Relaxed crystal structures

Rb8Li8Mg7RuO16 (Cm), relaxed in r2SCAN:
{"group": "Cm", "cell": {"a": 17.05, "b": 6.851, "c": 10.94, "beta": 117.67}, "sites": [["Rb", "2a", 0, 0, 0], ["Rb", "2a", 0.1329, 0, 0.3298], ["Rb", "2a", 0.4936, 0, 0.9948], ["Rb", "2a", 0.6298, 0, 0.3363], ["Rb", "4b", 0.0016, 0.2482, 0.4998], ["Rb", "4b", 0.1355, 0.2523, 0.8287], ["Li", "2a", 0.2935, 0, 0.8285], ["Li", "2a", 0.3414, 0, 0.4997], ["Li", "2a", 0.7953, 0, 0.8281], ["Li", "2a", 0.8406, 0, 0.501], ["Li", "4b", 0.2979, 0.2526, 0.3353], ["Li", "4b", 0.3415, 0.2507, 0.998], ["Mg", "2a", 0.2378, 0, 0.1321], ["Mg", "2a", 0.4054, 0, 0.1998], ["Mg", "2a", 0.898, 0, 0.1958], ["Mg", "4b", 0.2331, 0.2492, 0.6301], ["Mg", "4b", 0.4038, 0.2498, 0.6983], ["Ru", "2a", 0.7107, 0, 0.1249], ["O", "2a", 0.1751, 0, 0.6329], ["O", "2a", 0.2948, 0, 0.0123], ["O", "2a", 0.3445, 0, 0.3178], ["O", "2a", 0.4606, 0, 0.6938], ["O", "2a", 0.6754, 0, 0.6316], ["O", "2a", 0.795, 0, 0.0068], ["O", "2a", 0.8488, 0, 0.3266], ["O", "2a", 0.9611, 0, 0.6963], ["O", "4b", 0.1719, 0.2286, 0.135], ["O", "4b", 0.2932, 0.2496, 0.5119], ["O", "4b", 0.343, 0.2485, 0.8159], ["O", "4b", 0.4606, 0.2511, 0.1958]]}

Rb8Li8Mg7VO16 (P1), relaxed in r2SCAN:
{"group": "P1", "cell": {"a": 11.619, "b": 8.813, "c": 6.88, "alpha": 78.74, "beta": 116.36, "gamma": 76.56}, "sites": [["Rb", "1a", 0.3352, 0.5326, 0.1513], ["Rb", "1a", 0.6549, 0.4951, 0.1463], ["Rb", "1a", 0.8347, 0.0389, 0.4002], ["Rb", "1a", 0.1665, 0.9955, 0.4092], ["Rb", "1a", 0.3334, 0.5343, 0.6492], ["Rb", "1a", 0.6541, 0.4961, 0.6535], ["Rb", "1a", 0.8324, 0.0417, 0.8957], ["Rb", "1a", 0.1706, 0.9898, -0.0866], ["Li", "1a", 0.1658, 0.3095, 0.5856], ["Li", "1a", 0.8332, 0.7262, 0.7282], ["Li", "1a", 0.6651, 0.8051, 0.8305], ["Li", "1a", 0.3343, 0.2246, -0.0223], ["Li", "1a", 0.166, 0.3097, 0.0744], ["Li", "1a", 0.8331, 0.7266, 0.2242], ["Li", "1a", 0.6618, 0.8054, 0.328], ["Li", "1a", 0.3328, 0.2253, 0.4761], ["V", "1a", 0.9452, 0.3727, 0.6488], ["Mg", "1a", 0.0332, 0.6467, 0.6461], ["Mg", "1a", 0.466, 0.88, -0.0879], ["Mg", "1a", 0.5301, 0.1483, 0.8936], ["Mg", "1a", 0.9722, 0.3849, 0.1658], ["Mg", "1a", 0.0315, 0.655, 0.1428], ["Mg", "1a", 0.4663, 0.8816, 0.4128], ["Mg", "1a", 0.5324, 0.1502, 0.3944], ["O", "1a", 0.8495, 0.6101, 0.5176], ["O", "1a", 0.156, 0.4149, 0.7962], ["O", "1a", 0.0187, 0.7692, 0.8529], ["O", "1a", 0.9876, 0.2651, 0.4572], ["O", "1a", 0.3451, 0.1168, 0.7628], ["O", "1a", 0.6518, 0.9097, 0.0454], ["O", "1a", 0.5192, 0.2659, 0.1041], ["O", "1a", 0.4718, 0.7668, 0.6947], ["O", "1a", 0.8473, 0.6181, 0.014], ["O", "1a", 0.1539, 0.4175, 0.294], ["O", "1a", 0.0193, 0.7691, 0.3568], ["O", "1a", 0.9878, 0.2648, -0.042], ["O", "1a", 0.3464, 0.1185, 0.2629], ["O", "1a", 0.6525, 0.9104, 0.5436], ["O", "1a", 0.5193, 0.2654, 0.6077], ["O", "1a", 0.475, 0.7645, 0.1986]]}

RbLiMgO2 (C2/m), no spin, relaxed in r2SCAN:
{"group": "C2/m", "cell": {"a": 10.809, "b": 3.436, "c": 7.843, "beta": 100.57}, "sites": [["Rb", "4i", 0.1587, 0, 0.1449], ["Li", "4i", 0.1878, 0, 0.5435], ["Mg", "4i", 0.4492, 0, 0.3328], ["O", "4i", 0.1132, 0, 0.7748], ["O", "4i", 0.3718, 0, 0.551]]}

Rb8Li8Mg7MoO16 (P1), relaxed in r2SCAN:
{"group": "P1", "cell": {"a": 10.815, "b": 10.083, "c": 6.857, "alpha": 59.47, "beta": 99.24, "gamma": 76.31}, "sites": [["Rb", "1a", 0.3352, 0.5326, 0.1513], ["Rb", "1a", 0.6411, 0.4914, 0.4918], ["Rb", "1a", 0.8315, 0.0291, 0.3943], ["Rb", "1a", 0.1694, 0.9897, 0.7574], ["Rb", "1a", 0.3398, 0.5292, 0.6429], ["Rb", "1a", 0.6413, 0.4895, 1.0085], ["Rb", "1a", 0.8287, 0.0338, 0.8923], ["Rb", "1a", 0.1785, 0.9804, 0.2674], ["Li", "1a", 0.1726, 0.3155, 0.7839], ["Li", "1a", 0.832, 0.721, 0.8793], ["Li", "1a", 0.6655, 0.7954, 1.0284], ["Li", "1a", 0.3454, 0.2239, 0.1275], ["Li", "1a", 0.1722, 0.3151, 0.2465], ["Li", "1a", 0.8323, 0.7208, 0.3732], ["Li", "1a", 0.6579, 0.8, 0.5232], ["Li", "1a", 0.3309, 0.2197, 0.627], ["Mo", "1a", 0.9299, 0.3637, 0.9176], ["Mg", "1a", 0.0399, 0.6357, 0.7423], ["Mg", "1a", 0.4667, 0.8781, 0.1653], ["Mg", "1a", 0.5335, 0.142, 0.9852], ["Mg", "1a", 0.9751, 0.3776, 0.4188], ["Mg", "1a", 0.0289, 0.649, 0.2299], ["Mg", "1a", 0.4664, 0.8763, 0.6687], ["Mg", "1a", 0.531, 0.1402, 0.4884], ["O", "1a", 0.8487, 0.603, 0.7185], ["O", "1a", 0.195, 0.4293, 0.9358], ["O", "1a", 0.0115, 0.7647, 0.8874], ["O", "1a", 0.9889, 0.2533, 0.7654], ["O", "1a", 0.3488, 0.1148, 0.9616], ["O", "1a", 0.6507, 0.9007, 0.196], ["O", "1a", 0.5275, 0.2522, 0.1544], ["O", "1a", 0.4692, 0.764, 1.0027], ["O", "1a", 0.8486, 0.6084, 0.2145], ["O", "1a", 0.1503, 0.4104, 0.4387], ["O", "1a", 0.0104, 0.7651, 0.3899], ["O", "1a", 0.9894, 0.2538, 0.2643], ["O", "1a", 0.3475, 0.1132, 0.459], ["O", "1a", 0.6499, 0.8999, 0.6967], ["O", "1a", 0.5186, 0.2585, 0.6441], ["O", "1a", 0.4757, 0.7606, 0.5059]]}

Rb8Li8Mg7RuO16 (Cm), relaxed in HSEsol:
{"group": "Cm", "cell": {"a": 16.846, "b": 6.794, "c": 10.845, "beta": 117.94}, "sites": [["Rb", "2a", 0, 0, 0], ["Rb", "2a", 0.1333, 0, 0.3292], ["Rb", "2a", 0.4944, 0, 0.9955], ["Rb", "2a", 0.6311, 0, 0.3353], ["Rb", "4b", 0.0014, 0.2483, 0.4994], ["Rb", "4b", 0.1359, 0.2524, 0.8279], ["Li", "2a", 0.2934, 0, 0.8282], ["Li", "2a", 0.3421, 0, 0.4997], ["Li", "2a", 0.7952, 0, 0.8276], ["Li", "2a", 0.8415, 0, 0.501], ["Li", "4b", 0.2975, 0.2519, 0.3347], ["Li", "4b", 0.3421, 0.2506, 0.998], ["Mg", "2a", 0.2368, 0, 0.1313], ["Mg", "2a", 0.406, 0, 0.2], ["Mg", "2a", 0.8992, 0, 0.1961], ["Mg", "4b", 0.2326, 0.2491, 0.6292], ["Mg", "4b", 0.4049, 0.2498, 0.6989], ["Ru", "2a", 0.7124, 0, 0.1238], ["O", "2a", 0.1743, 0, 0.6322], ["O", "2a", 0.2944, 0, 0.0115], ["O", "2a", 0.345, 0, 0.3181], ["O", "2a", 0.4622, 0, 0.6946], ["O", "2a", 0.6745, 0, 0.6305], ["O", "2a", 0.7946, 0, 0.0061], ["O", "2a", 0.8485, 0, 0.3258], ["O", "2a", 0.9625, 0, 0.6967], ["O", "4b", 0.171, 0.2301, 0.1347], ["O", "4b", 0.2932, 0.2496, 0.5113], ["O", "4b", 0.3436, 0.2485, 0.8163], ["O", "4b", 0.4618, 0.2511, 0.1961]]}

Rb8Li8Mg7FeO16 (Cm), relaxed in r2SCAN:
{"group": "Cm", "cell": {"a": 16.971, "b": 6.787, "c": 10.899, "beta": 117.61}, "sites": [["Rb", "2a", 0, 0, 0], ["Rb", "2a", 0.1332, 0, 0.3307], ["Rb", "2a", 0.4992, 0, 0.9984], ["Rb", "2a", 0.6328, 0, 0.3319], ["Rb", "4b", 0.1305, 0.2494, 0.8296], ["Rb", "4b", 0.4978, 0.2473, 0.4995], ["Li", "2a", 0.2909, 0, 0.8299], ["Li", "2a", 0.3386, 0, 0.5001], ["Li", "2a", 0.792, 0, 0.8324], ["Li", "2a", 0.8389, 0, 0.4998], ["Li", "4b", 0.2916, 0.2497, 0.3312], ["Li", "4b", 0.3366, 0.2461, 0.9984], ["Mg", "2a", 0.2325, 0, 0.1328], ["Mg", "2a", 0.7285, 0, 0.1309], ["Mg", "2a", 0.8988, 0, 0.1988], ["Mg", "4b", 0.2291, 0.2503, 0.6312], ["Mg", "4b", 0.4004, 0.2502, 0.6999], ["Fe", "2a", 0.4112, 0, 0.2034], ["O", "2a", 0.1707, 0, 0.633], ["O", "2a", 0.2858, 0, 0.0077], ["O", "2a", 0.3396, 0, 0.3189], ["O", "2a", 0.4589, 0, 0.6977], ["O", "2a", 0.6707, 0, 0.6341], ["O", "2a", 0.7901, 0, 0.0135], ["O", "2a", 0.8399, 0, 0.3179], ["O", "2a", 0.959, 0, 0.6978], ["O", "4b", 0.1712, 0.2495, 0.1353], ["O", "4b", 0.29, 0.2504, 0.513], ["O", "4b", 0.3398, 0.2498, 0.8182], ["O", "4b", 0.4594, 0.2527, 0.1958]]}

Rb8Li8Mg7CrO16 (P1), relaxed in r2SCAN:
{"group": "P1", "cell": {"a": 10.907, "b": 9.125, "c": 6.803, "alpha": 68.57, "beta": 109.16, "gamma": 79.71}, "sites": [["Rb", "1a", 0.3352, 0.5326, 0.1513], ["Rb", "1a", 0.6604, 0.469, 0.3191], ["Rb", "1a", 0.8384, 0.0303, 0.4052], ["Rb", "1a", 0.1688, 0.9681, 0.5789], ["Rb", "1a", 0.3387, 0.5323, 0.6528], ["Rb", "1a", 0.6676, 0.466, 0.8278], ["Rb", "1a", 0.8351, 0.0304, 0.9041], ["Rb", "1a", 0.1704, 0.9681, 0.0814], ["Li", "1a", 0.1703, 0.2909, 0.679], ["Li", "1a", 0.837, 0.7138, 0.8074], ["Li", "1a", 0.6686, 0.7866, 0.9322], ["Li", "1a", 0.3379, 0.2131, 0.0515], ["Li", "1a", 0.1658, 0.2935, 0.165], ["Li", "1a", 0.8367, 0.7135, 0.3061], ["Li", "1a", 0.6667, 0.7874, 0.4315], ["Li", "1a", 0.3353, 0.2135, 0.549], ["Cr", "1a", 0.9499, 0.3578, 0.7663], ["Mg", "1a", 0.0381, 0.6327, 0.7004], ["Mg", "1a", 0.4685, 0.8636, 0.0395], ["Mg", "1a", 0.5366, 0.1367, 0.9425], ["Mg", "1a", 0.972, 0.368, 0.2827], ["Mg", "1a", 0.0368, 0.6408, 0.1958], ["Mg", "1a", 0.4686, 0.8632, 0.5404], ["Mg", "1a", 0.5363, 0.1368, 0.4428], ["O", "1a", 0.8508, 0.6021, 0.6219], ["O", "1a", 0.1637, 0.4007, 0.867], ["O", "1a", 0.0312, 0.7588, 0.8834], ["O", "1a", 0.9846, 0.2368, 0.5957], ["O", "1a", 0.3509, 0.1028, 0.862], ["O", "1a", 0.6554, 0.8961, 0.1224], ["O", "1a", 0.536, 0.255, 0.1343], ["O", "1a", 0.4712, 0.7442, 0.8498], ["O", "1a", 0.851, 0.6039, 0.1177], ["O", "1a", 0.1561, 0.4017, 0.3641], ["O", "1a", 0.0296, 0.7594, 0.385], ["O", "1a", 0.9739, 0.2513, 0.0924], ["O", "1a", 0.3501, 0.1027, 0.3612], ["O", "1a", 0.6551, 0.8967, 0.6216], ["O", "1a", 0.5326, 0.2563, 0.6318], ["O", "1a", 0.4722, 0.7439, 0.3503]]}

Rb8Li8Mg7CoO16 (Cm), relaxed in r2SCAN:
{"group": "Cm", "cell": {"a": 16.949, "b": 6.78, "c": 10.885, "beta": 117.66}, "sites": [["Rb", "2a", 0, 0, 0], ["Rb", "2a", 0.1309, 0, 0.3295], ["Rb", "2a", 0.4961, 0, 0.999], ["Rb", "2a", 0.6288, 0, 0.3296], ["Rb", "4b", 0.1306, 0.2481, 0.8326], ["Rb", "4b", 0.498, 0.25, 0.5012], ["Li", "2a", 0.2892, 0, 0.8285], ["Li", "2a", 0.3374, 0, 0.4999], ["Li", "2a", 0.7901, 0, 0.8305], ["Li", "2a", 0.8362, 0, 0.4965], ["Li", "4b", 0.2897, 0.2465, 0.3283], ["Li", "4b", 0.3379, 0.2509, 0.9987], ["Mg", "2a", 0.3976, 0, 0.1986], ["Mg", "2a", 0.7292, 0, 0.1309], ["Mg", "2a", 0.9001, 0, 0.1991], ["Mg", "4b", 0.2276, 0.2504, 0.6299], ["Mg", "4b", 0.3992, 0.2506, 0.6988], ["Co", "2a", 0.2258, 0, 0.1273], ["O", "2a", 0.1694, 0, 0.6333], ["O", "2a", 0.2882, 0, 0.0106], ["O", "2a", 0.3411, 0, 0.3211], ["O", "2a", 0.4576, 0, 0.6965], ["O", "2a", 0.6689, 0, 0.6326], ["O", "2a", 0.7887, 0, 0.012], ["O", "2a", 0.8388, 0, 0.3167], ["O", "2a", 0.9582, 0, 0.6967], ["O", "4b", 0.1696, 0.2507, 0.1342], ["O", "4b", 0.2882, 0.2501, 0.5115], ["O", "4b", 0.3385, 0.2499, 0.8172], ["O", "4b", 0.4574, 0.2491, 0.1945]]}

Rb8Li8Mg7NiO16 (Cm), relaxed in r2SCAN:
{"group": "Cm", "cell": {"a": 16.932, "b": 6.802, "c": 10.87, "beta": 117.69}, "sites": [["Rb", "2a", 0, 0, 0], ["Rb", "2a", 0.1322, 0, 0.3301], ["Rb", "2a", 0.4982, 0, 0.9992], ["Rb", "2a", 0.6307, 0, 0.3304], ["Rb", "4b", 0.131, 0.2497, 0.8281], ["Rb", "4b", 0.4978, 0.248, 0.4957], ["Li", "2a", 0.2926, 0, 0.8301], ["Li", "2a", 0.3398, 0, 0.5004], ["Li", "2a", 0.7925, 0, 0.8325], ["Li", "2a", 0.8387, 0, 0.4989], ["Li", "4b", 0.2916, 0.2503, 0.3303], ["Li", "4b", 0.3395, 0.2483, 0.0018], ["Mg", "2a", 0.2325, 0, 0.1319], ["Mg", "2a", 0.7281, 0, 0.1299], ["Mg", "2a", 0.8985, 0, 0.1986], ["Mg", "4b", 0.2298, 0.2503, 0.6308], ["Mg", "4b", 0.4014, 0.2504, 0.6994], ["Ni", "2a", 0.4038, 0, 0.199], ["O", "2a", 0.1718, 0, 0.634], ["O", "2a", 0.2905, 0, 0.011], ["O", "2a", 0.3415, 0, 0.3186], ["O", "2a", 0.4596, 0, 0.6967], ["O", "2a", 0.671, 0, 0.6324], ["O", "2a", 0.789, 0, 0.0117], ["O", "2a", 0.8392, 0, 0.3175], ["O", "2a", 0.9598, 0, 0.6964], ["O", "4b", 0.1715, 0.2483, 0.1341], ["O", "4b", 0.2904, 0.2495, 0.512], ["O", "4b", 0.3409, 0.2502, 0.8182], ["O", "4b", 0.4582, 0.2544, 0.1952]]}

Rb8Li8Mg7TiO16 (P1), relaxed in r2SCAN:
{"group": "P1", "cell": {"a": 11.632, "b": 8.824, "c": 6.913, "alpha": 78.75, "beta": 116.51, "gamma": 76.63}, "sites": [["Rb", "1a", 0.3352, 0.5326, 0.1513], ["Rb", "1a", 0.654, 0.4965, 0.1457], ["Rb", "1a", 0.8359, 0.0363, 0.4002], ["Rb", "1a", 0.1676, 0.9944, 0.4099], ["Rb", "1a", 0.3333, 0.5354, 0.6497], ["Rb", "1a", 0.653, 0.4982, 0.651], ["Rb", "1a", 0.8327, 0.0401, 0.8986], ["Rb", "1a", 0.1718, 0.9858, -0.0852], ["Li", "1a", 0.1689, 0.307, 0.5839], ["Li", "1a", 0.8336, 0.7255, 0.7275], ["Li", "1a", 0.6654, 0.8067, 0.8302], ["Li", "1a", 0.3344, 0.222, -0.0214], ["Li", "1a", 0.1692, 0.3072, 0.0821], ["Li", "1a", 0.8331, 0.7253, 0.2257], ["Li", "1a", 0.6634, 0.8052, 0.3292], ["Li", "1a", 0.3355, 0.2248, 0.4782], ["Ti", "1a", 0.9534, 0.362, 0.6575], ["Mg", "1a", 0.0315, 0.6462, 0.645], ["Mg", "1a", 0.4664, 0.8804, -0.0879], ["Mg", "1a", 0.5296, 0.1492, 0.8936], ["Mg", "1a", 0.9727, 0.3881, 0.1652], ["Mg", "1a", 0.0328, 0.6558, 0.1439], ["Mg", "1a", 0.467, 0.8829, 0.4127], ["Mg", "1a", 0.5339, 0.152, 0.395], ["O", "1a", 0.8492, 0.6117, 0.5167], ["O", "1a", 0.1483, 0.4098, 0.7918], ["O", "1a", 0.0223, 0.7661, 0.8561], ["O", "1a", 0.9886, 0.2666, 0.4523], ["O", "1a", 0.3448, 0.1169, 0.7622], ["O", "1a", 0.6515, 0.9107, 0.045], ["O", "1a", 0.5155, 0.2679, 0.1003], ["O", "1a", 0.4716, 0.7685, 0.6935], ["O", "1a", 0.848, 0.6202, 0.0139], ["O", "1a", 0.1555, 0.4181, 0.2952], ["O", "1a", 0.0232, 0.7662, 0.3613], ["O", "1a", 0.989, 0.2662, -0.0368], ["O", "1a", 0.3468, 0.1195, 0.2632], ["O", "1a", 0.6527, 0.9115, 0.5435], ["O", "1a", 0.5178, 0.2661, 0.6077], ["O", "1a", 0.4737, 0.7664, 0.197]]}
